Relaxed surfaces of V2MoO8 (Cmm2)

Miller indices refer to the conventional cell with roughly a = 3.7 Å, b = 19.4 Å, c = 4.3 Å. A slab's termination, or an adsorbate's site, needn't be the most stable one. Unless it was free, the lattice is the bulk crystal's, which may come from another functional.

A (001) slab (3 Mo, 24 O and 6 V atoms), relaxed in r2SCAN+D4 with the first 11 atoms held:
33
Lattice="3.6388 0 0 -1.8194 9.5682 0 0 0 24.8661" pbc="T T F"
O 1.819 0 11.384
O 0 1.872 11.475
O 1.819 4.001 11.545
O 0 5.567 11.545
O 1.819 7.696 11.475
Mo 0 0 11.788
V 0 3.592 11.888
V 1.819 5.976 11.888
O 0 0 13.482
O 0 3.569 13.469
O 1.819 6 13.469
O 1.819 0 6.99
O 0 1.894 7.079
O 1.819 7.674 7.079
O 1.819 4.011 7.238
O 0 5.557 7.238
Mo 0 0 7.507
V 0 3.576 7.65
V 1.819 5.992 7.65
O 0 0 9.177
O 0 3.493 9.216
O 1.819 6.075 9.216
O 1.819 0 15.628
O 0 1.877 15.697
O 1.819 7.692 15.697
O 1.819 4.003 15.898
O 0 5.565 15.898
Mo 0 0 16.104
V 0 3.566 16.248
V 1.819 6.002 16.248
O 0 0 17.762
O 0 3.449 17.804
O 1.819 6.12 17.804

A (131) slab (5 Mo, 40 O and 10 V atoms), relaxed in r2SCAN+D4 with the first 23 atoms held:
55
Lattice="5.4777 0 0 -1.8518 10.4017 0 0 0 28.5123" pbc="T T F"
O -0.303 1.828 11.833
O -0.656 9.985 12.325
O 2.046 9.998 12.294
V 1.214 6.029 12.444
V 0.005 3.303 12.76
O 0.905 7.718 12.866
O -0.251 5.209 13.325
O 2.395 5.639 13.419
O 1.187 2.869 13.716
Mo 1.139 9.359 13.792
O 4.018 3.235 13.961
O 2.757 0.761 14.335
O -0.371 8.931 14.796
O 2.405 8.918 14.826
V 4.274 4.962 14.946
V 3.065 2.236 15.262
O 3.966 6.652 15.368
O 2.809 4.142 15.827
O -0.022 4.572 15.921
O 4.247 1.802 16.218
Mo -1.278 8.292 16.294
O 1.6 2.168 16.463
O -1.512 10.096 16.837
O 2.467 0.895 7.37
Mo 2.448 1.419 8.969
O 2.233 3.275 9.025
O 3.386 5.778 8.976
O 1.033 0.723 9.826
O 3.872 0.832 9.763
V 3.684 7.101 10.104
V 2.559 4.579 10.215
O 3.414 8.861 10.151
O -0.414 6.765 10.834
O 2.344 6.433 11
O 3.76 4.03 11.081
Mo 5.387 0.027 11.296
O 1.09 4.355 11.355
O 0.041 7.859 17.224
V 1.93 3.821 17.467
O 2.798 7.891 17.462
V 0.593 1.075 17.902
O 1.418 5.425 17.961
O 3.141 3.459 18.416
O 0.535 3.005 18.457
O 1.955 0.701 18.755
O 4.719 0.879 18.916
Mo 2.06 6.929 18.916
O 3.349 6.464 19.882
O 1.001 7.809 19.879
V 3.286 1.349 20.201
V 0.463 3.198 20.279
O 0.687 4.72 20.639
O 1.825 2.247 20.793
O 4.423 2.581 20.873
O 3.378 0.138 21.167

A (011) slab (6 Mo, 48 O and 12 V atoms), relaxed in r2SCAN+D4 with the first 26 atoms held:
66
Lattice="3.6388 0 0 0 19.5695 0 0 0 27.8832" pbc="T T F"
Mo 1.819 10.194 11.689
O 1.819 8.297 11.774
O 0 16.412 12.077
O 0 6.23 12.288
V 1.819 6.702 12.538
O 1.819 4.699 12.616
O 1.819 14.035 12.586
O 0 2.602 12.993
V 0 4.371 13.037
O 1.819 0.753 13.296
O 1.819 10.548 13.345
Mo 0 0.837 13.691
O 0 18.51 13.776
O 1.819 7.056 14.079
O 1.819 16.443 14.29
V 0 16.915 14.54
O 0 4.678 14.587
O 0 14.912 14.617
O 1.819 12.816 14.995
V 1.819 14.584 15.038
O 0 1.191 15.347
O 0 10.966 15.298
Mo 1.819 11.05 15.693
O 1.819 9.154 15.778
O 0 17.269 16.081
O 0 7.087 16.292
O 0 9.159 6.806
Mo 1.819 8.957 7.446
O 1.819 7.155 7.502
O 0 5.184 8.115
O 1.819 3.642 8.455
V 1.819 5.59 8.489
O 0 1.591 8.663
V 0 3.313 8.933
O 1.819 9.414 9.054
O 1.819 19.327 9.08
O 0 17.51 9.601
Mo 0 19.426 9.582
O 1.819 6.1 9.975
O 1.819 15.542 10.208
O 0 3.552 10.484
O 0 14.032 10.537
V 0 16.014 10.555
O 1.819 11.975 10.85
V 1.819 13.713 11.049
O 0 0.279 11.197
O 0 10.148 11.202
V 1.819 7.583 16.615
O 1.819 14.915 16.591
O 1.819 5.57 16.725
O 0 3.481 17.076
V 0 5.279 17.174
O 1.819 11.413 17.314
O 1.819 1.635 17.465
Mo 0 1.795 17.926
O 0 19.443 17.907
O 1.819 7.997 18.117
O 1.819 17.48 18.467
O 0 15.889 18.65
O 0 5.561 18.705
V 0 17.876 18.775
O 1.819 13.761 18.867
V 1.819 15.407 18.982
O 0 2.17 19.541
O 0 18.248 20.291
O 1.819 15.451 20.6

A (011) slab (6 Mo, 48 O and 12 V atoms), relaxed in r2SCAN+D4 with the first 26 atoms held:
66
Lattice="3.6388 0 0 0 19.5695 0 0 0 27.8832" pbc="T T F"
Mo 1.819 10.194 11.689
O 1.819 8.297 11.774
O 0 16.412 12.077
O 0 6.23 12.288
V 1.819 6.702 12.538
O 1.819 4.699 12.616
O 1.819 14.035 12.586
O 0 2.602 12.993
V 0 4.371 13.037
O 1.819 0.753 13.296
O 1.819 10.548 13.345
Mo 0 0.837 13.691
O 0 18.51 13.776
O 1.819 7.056 14.079
O 1.819 16.443 14.29
V 0 16.915 14.54
O 0 4.678 14.587
O 0 14.912 14.617
O 1.819 12.816 14.995
V 1.819 14.584 15.038
O 0 1.191 15.347
O 0 10.966 15.298
Mo 1.819 11.05 15.693
O 1.819 9.154 15.778
O 0 17.269 16.081
O 0 7.087 16.292
O 0 9.228 6.852
O 1.819 7.175 7.5
Mo 1.819 8.967 7.478
O 0 5.209 8.114
O 1.819 3.651 8.449
V 1.819 5.588 8.494
O 0 1.6 8.664
V 0 3.318 8.93
O 1.819 9.455 9.084
O 1.819 19.33 9.066
O 0 17.514 9.604
Mo 0 19.426 9.577
O 1.819 6.096 9.98
O 1.819 15.541 10.208
O 0 3.556 10.482
O 0 14.032 10.537
V 0 16.015 10.555
O 1.819 11.975 10.854
V 1.819 13.714 11.049
O 0 0.282 11.192
O 0 10.148 11.209
V 1.819 7.584 16.614
O 1.819 14.919 16.59
O 1.819 5.572 16.732
O 0 3.485 17.071
V 0 5.268 17.177
O 1.819 11.406 17.316
O 1.819 1.659 17.455
Mo 0 1.782 17.923
O 0 19.444 17.906
O 1.819 7.997 18.116
O 1.819 17.459 18.45
O 0 5.551 18.71
O 0 15.875 18.669
O 1.819 13.751 18.838
V 0 17.864 18.757
V 1.819 15.392 18.998
O 0 2.158 19.538
O 0 18.23 20.274
O 1.819 15.42 20.614

A (111) slab (8 Mo, 64 O and 16 V atoms), relaxed in r2SCAN+D4 with the first 32 atoms held:
88
Lattice="9.7397 0 0 -1.3595 10.8707 0 0 0 25.3514" pbc="T T F"
Mo 0 0.07 11.068
O 1.839 0.536 11.126
Mo -0.68 5.505 11.068
O 1.159 5.971 11.126
V 3.529 0.436 11.639
V 2.849 5.872 11.639
O 5.469 0.937 11.692
O 5.554 3.801 11.671
O 4.79 6.373 11.692
O 4.874 9.236 11.671
O 9.4 1.55 12.149
O 8.72 6.985 12.149
O 9.06 4.23 12.182
O 8.38 9.665 12.182
O 2.826 4.678 12.676
O 2.146 10.113 12.676
O 3.591 1.921 12.818
O 2.911 7.356 12.818
V 5.531 1.905 13.321
O 7.221 2.427 13.292
V 4.851 7.34 13.321
O 6.541 7.862 13.292
Mo 9.06 2.421 13.761
O 1.159 2.887 13.819
Mo 8.38 7.856 13.761
O 0.48 8.322 13.819
V 2.849 2.787 14.332
V 2.17 8.223 14.332
O 5.554 0.717 14.364
O 4.79 3.289 14.384
O 4.874 6.152 14.364
O 4.11 8.724 14.384
O -0.378 8.415 7.028
O 6.429 7.974 7.126
O 8.1 2.952 7.321
O 2.548 10.537 7.417
O 3.584 8.066 7.532
O 4.508 3.352 7.56
O 1.57 3.515 7.858
V 6.248 2.881 8.012
V 5.248 7.881 8.191
Mo -0.134 2.991 8.348
V 2.99 9.474 8.485
O 6.154 1.459 8.705
Mo -0.228 8.345 8.697
V 3.227 3.56 8.75
O 4.882 9.513 9.017
O 5.407 6.522 9.137
O 1.516 8.546 9.125
O 0.033 1.508 9.157
O 6.331 3.983 9.21
O -0.696 6.741 9.291
O -1.08 9.746 9.491
O 3.267 2.254 9.629
O -0.505 4.144 9.585
O 3.522 4.861 9.947
O 2.958 10.474 10.12
O 7.908 0.113 10.566
V 5.594 5.066 10.692
V 4.856 10.457 10.68
O 7.214 5.602 10.816
O 9.151 1.006 14.705
O 8.432 6.468 14.726
O 8.772 3.702 14.958
O 8.123 9.161 15.003
O 2.199 9.794 15.305
O 2.826 4.181 15.354
O 2.16 7.1 15.42
O 2.768 1.551 15.477
O 6.537 4.838 16.038
V 4.933 4.258 16.134
V 4.191 9.672 16.106
O 5.795 10.287 16.116
V 2.985 0.056 16.45
O 0.608 5.316 16.699
Mo 7.664 10.321 16.697
Mo 8.384 5.015 16.77
O 5.014 2.951 17.003
V 2.209 4.708 16.999
O 4.234 8.431 17.044
O 0.17 10.405 17.003
O 3.875 5.351 17.186
O 3.082 10.812 17.313
O 9.082 0.969 17.412
O 8.058 6.45 17.586
O 2.081 3.367 17.811
O 8.31 3.829 17.947
O 7.556 9.255 17.972

A (021) slab (3 Mo, 24 O and 6 V atoms), relaxed in r2SCAN+D4 with the first 14 atoms held:
33
Lattice="3.6388 0 0 -1.8194 10.4074 0 0 0 26.3853" pbc="T T F"
O 0 10.212 11.054
Mo 1.819 10.371 11.426
O 0 3.905 11.567
O 1.819 8.526 11.874
O 0 6.597 12.776
V 1.819 7.107 12.93
O 0 0.63 12.982
O 1.819 5.157 13.392
V 0 4.916 13.868
O 0 3.172 14.166
O 1.819 7.751 14.375
O 1.819 1.415 14.818
Mo 0 1.574 15.19
O 0 5.516 15.331
O 0 8.729 6.945
Mo 1.819 8.496 7.583
O 1.819 6.718 7.817
O 0 4.931 8.852
V 1.819 5.366 9.146
O 1.819 9.328 9.051
O 1.819 3.489 9.558
V 0 3.286 10.122
O 0 1.572 10.257
O 1.819 6.168 10.492
O 1.819 10.133 15.594
O 0 2.229 16.717
O 0 8.349 16.659
V 1.819 8.836 16.839
O 1.819 6.893 17.233
V 0 6.509 17.662
O 0 4.858 17.793
O 1.819 9.595 18.202
O 0 6.808 19.25

A (021) slab (3 Mo, 24 O and 6 V atoms), relaxed in r2SCAN+D4 with the first 14 atoms held:
33
Lattice="3.6388 0 0 -1.8194 10.4074 0 0 0 26.3853" pbc="T T F"
O 0 10.212 11.054
Mo 1.819 10.371 11.426
O 0 3.905 11.567
O 1.819 8.526 11.874
O 0 6.597 12.776
V 1.819 7.107 12.93
O 0 0.63 12.982
O 1.819 5.157 13.392
V 0 4.916 13.868
O 0 3.172 14.166
O 1.819 7.751 14.375
O 1.819 1.415 14.818
Mo 0 1.574 15.19
O 0 5.516 15.331
O 0 8.664 6.893
Mo 1.819 8.494 7.555
O 1.819 6.728 7.858
O 0 4.92 8.86
O 1.819 9.27 9.049
V 1.819 5.369 9.159
O 1.819 3.481 9.563
V 0 3.285 10.122
O 0 1.562 10.253
O 1.819 6.163 10.511
O 1.819 10.13 15.59
O 0 2.222 16.719
O 0 8.344 16.657
V 1.819 8.834 16.831
O 1.819 6.894 17.256
V 0 6.503 17.683
O 0 4.855 17.793
O 1.819 9.595 18.195
O 0 6.817 19.267

A (151) slab (5 Mo, 40 O and 10 V atoms), relaxed in r2SCAN+D4 with the first 27 atoms held:
55
Lattice="5.4777 0 0 0.5655 11.7383 0 0 0 27.8843" pbc="T T F"
O 2.97 4.111 11.726
O 5.672 4.13 11.699
O 1.471 6.409 11.724
O 3.94 10.97 11.685
O 4.531 1.781 11.772
O 2.731 8.905 11.886
O 1.109 11.37 11.869
V 1.779 7.652 12.944
Mo 4.765 3.187 13.026
V 2.988 10.383 13.216
O 2.961 7.025 13.786
O 0.553 2.535 13.943
O 3.254 2.555 13.916
O 4.531 4.833 13.941
O 1.523 9.394 13.902
O 2.114 0.206 13.989
O 5.792 7.33 14.103
O 4.169 9.794 14.086
Mo 2.348 1.611 15.243
V 4.84 6.077 15.161
V 0.57 8.808 15.433
O 0.544 5.449 16.003
O 0.837 0.979 16.133
O 4.583 7.819 16.119
O 3.613 0.96 16.16
O 2.114 3.258 16.158
O 5.74 10.368 16.206
O 0.874 10.101 7.098
O 1.708 0.317 8.344
V 1.431 10.511 8.507
O 2.317 9.01 9.171
O 1.757 3.528 9.297
O 3.962 1.437 9.424
V 2.331 1.673 9.366
O 5.552 10.851 9.521
O 2.482 6.087 9.684
O 4.456 7.808 10.164
V 2.892 7.848 10.29
Mo 1.765 4.678 10.69
O 1.806 1.436 10.843
V 4.72 0.099 11.056
O 3.414 5.743 16.262
O 1.761 8.249 16.306
V 2.519 4.628 17.286
Mo 5.966 11.704 17.338
V 3.476 7.221 17.7
O 3.576 3.888 18.192
O 2.127 6.118 18.229
O 1.767 11.247 18.338
O 3.153 8.847 18.443
O 4.008 0.006 18.537
O 4.665 6.712 18.575
Mo 3.862 10.188 19.518
O 5.292 9.524 20.101
O 2.933 10.56 20.866

A (041) slab (4 Mo, 32 O and 8 V atoms), relaxed in r2SCAN+D4 with the first 26 atoms held:
44
Lattice="3.6388 0 0 -1.8194 12.5939 0 0 0 30.4405" pbc="T T F"
O 0 1.349 11.838
V 1.819 1.882 11.833
O 0 6.946 12.225
Mo 1.819 7.209 12.532
O 1.819 0.159 12.856
O 1.819 2.928 13.018
V 0 0.071 13.382
O 1.819 5.583 13.511
O 1.819 8.31 13.818
O 1.819 11.09 14.187
O 0 1.081 14.599
O 0 4.011 14.948
V 1.819 4.545 14.943
O 0 9.609 15.336
Mo 1.819 9.871 15.643
O 1.819 2.821 15.967
O 1.819 5.591 16.129
V 0 2.734 16.493
O 1.819 8.245 16.622
O 1.819 10.972 16.929
O 0 1.158 17.298
O 0 3.743 17.71
O 0 6.673 18.059
V 1.819 7.207 18.054
O 0 12.271 18.446
Mo 1.819 12.534 18.753
O 0 12.553 7.399
O 1.819 11.28 8.948
V 0 11.927 8.853
O 0 9.994 9.864
O 1.819 0.554 9.97
O 1.819 2.802 10.427
V 1.819 10.024 10.368
O 1.819 8.285 11.013
O 1.819 10.935 11.653
O 1.819 5.365 19.047
O 1.819 8.26 19.221
V 0 5.374 19.452
O 0 0.684 20.297
O 0 3.579 20.33
O 0 6.168 20.8
Mo 0 2.498 21.686
O 1.819 1.888 21.804
O 0 3.492 23.028

A (131) slab (5 Mo, 40 O and 10 V atoms), relaxed in r2SCAN+rVV10 with the first 23 atoms held:
55
Lattice="5.4777 0 0 -1.8518 10.4017 0 0 0 28.5123" pbc="T T F"
O -0.303 1.828 11.833
O -0.656 9.985 12.325
O 2.046 9.998 12.294
V 1.214 6.029 12.444
V 0.005 3.303 12.76
O 0.905 7.718 12.866
O -0.251 5.209 13.325
O 2.395 5.639 13.419
O 1.187 2.869 13.716
Mo 1.139 9.359 13.792
O 4.018 3.235 13.961
O 2.757 0.761 14.335
O -0.371 8.931 14.796
O 2.405 8.918 14.826
V 4.274 4.962 14.946
V 3.065 2.236 15.262
O 3.966 6.652 15.368
O 2.809 4.142 15.827
O -0.022 4.572 15.921
O 4.247 1.802 16.218
Mo -1.278 8.292 16.294
O 1.6 2.168 16.463
O -1.512 10.096 16.837
O 2.479 0.897 7.377
Mo 2.45 1.416 8.978
O 2.247 3.272 9.035
O 3.399 5.769 8.987
O 1.02 0.727 9.817
O 3.865 0.817 9.782
V 3.694 7.097 10.112
V 2.571 4.576 10.225
O 3.421 8.856 10.152
O -0.405 6.76 10.848
O 2.35 6.433 11.004
O 3.769 4.029 11.1
Mo 5.385 0.026 11.296
O 1.095 4.354 11.356
O 0.036 7.853 17.232
O 2.784 7.897 17.443
V 1.919 3.827 17.46
V 0.583 1.082 17.899
O 1.396 5.431 17.94
O 0.517 3.013 18.441
O 3.126 3.468 18.419
O 1.947 0.715 18.755
O 4.71 0.888 18.914
Mo 2.044 6.932 18.894
O 3.341 6.455 19.845
O 1.002 7.819 19.87
V 3.269 1.373 20.194
V 0.447 3.22 20.261
O 0.676 4.748 20.603
O 1.808 2.271 20.784
O 4.407 2.608 20.86
O 3.361 0.166 21.166
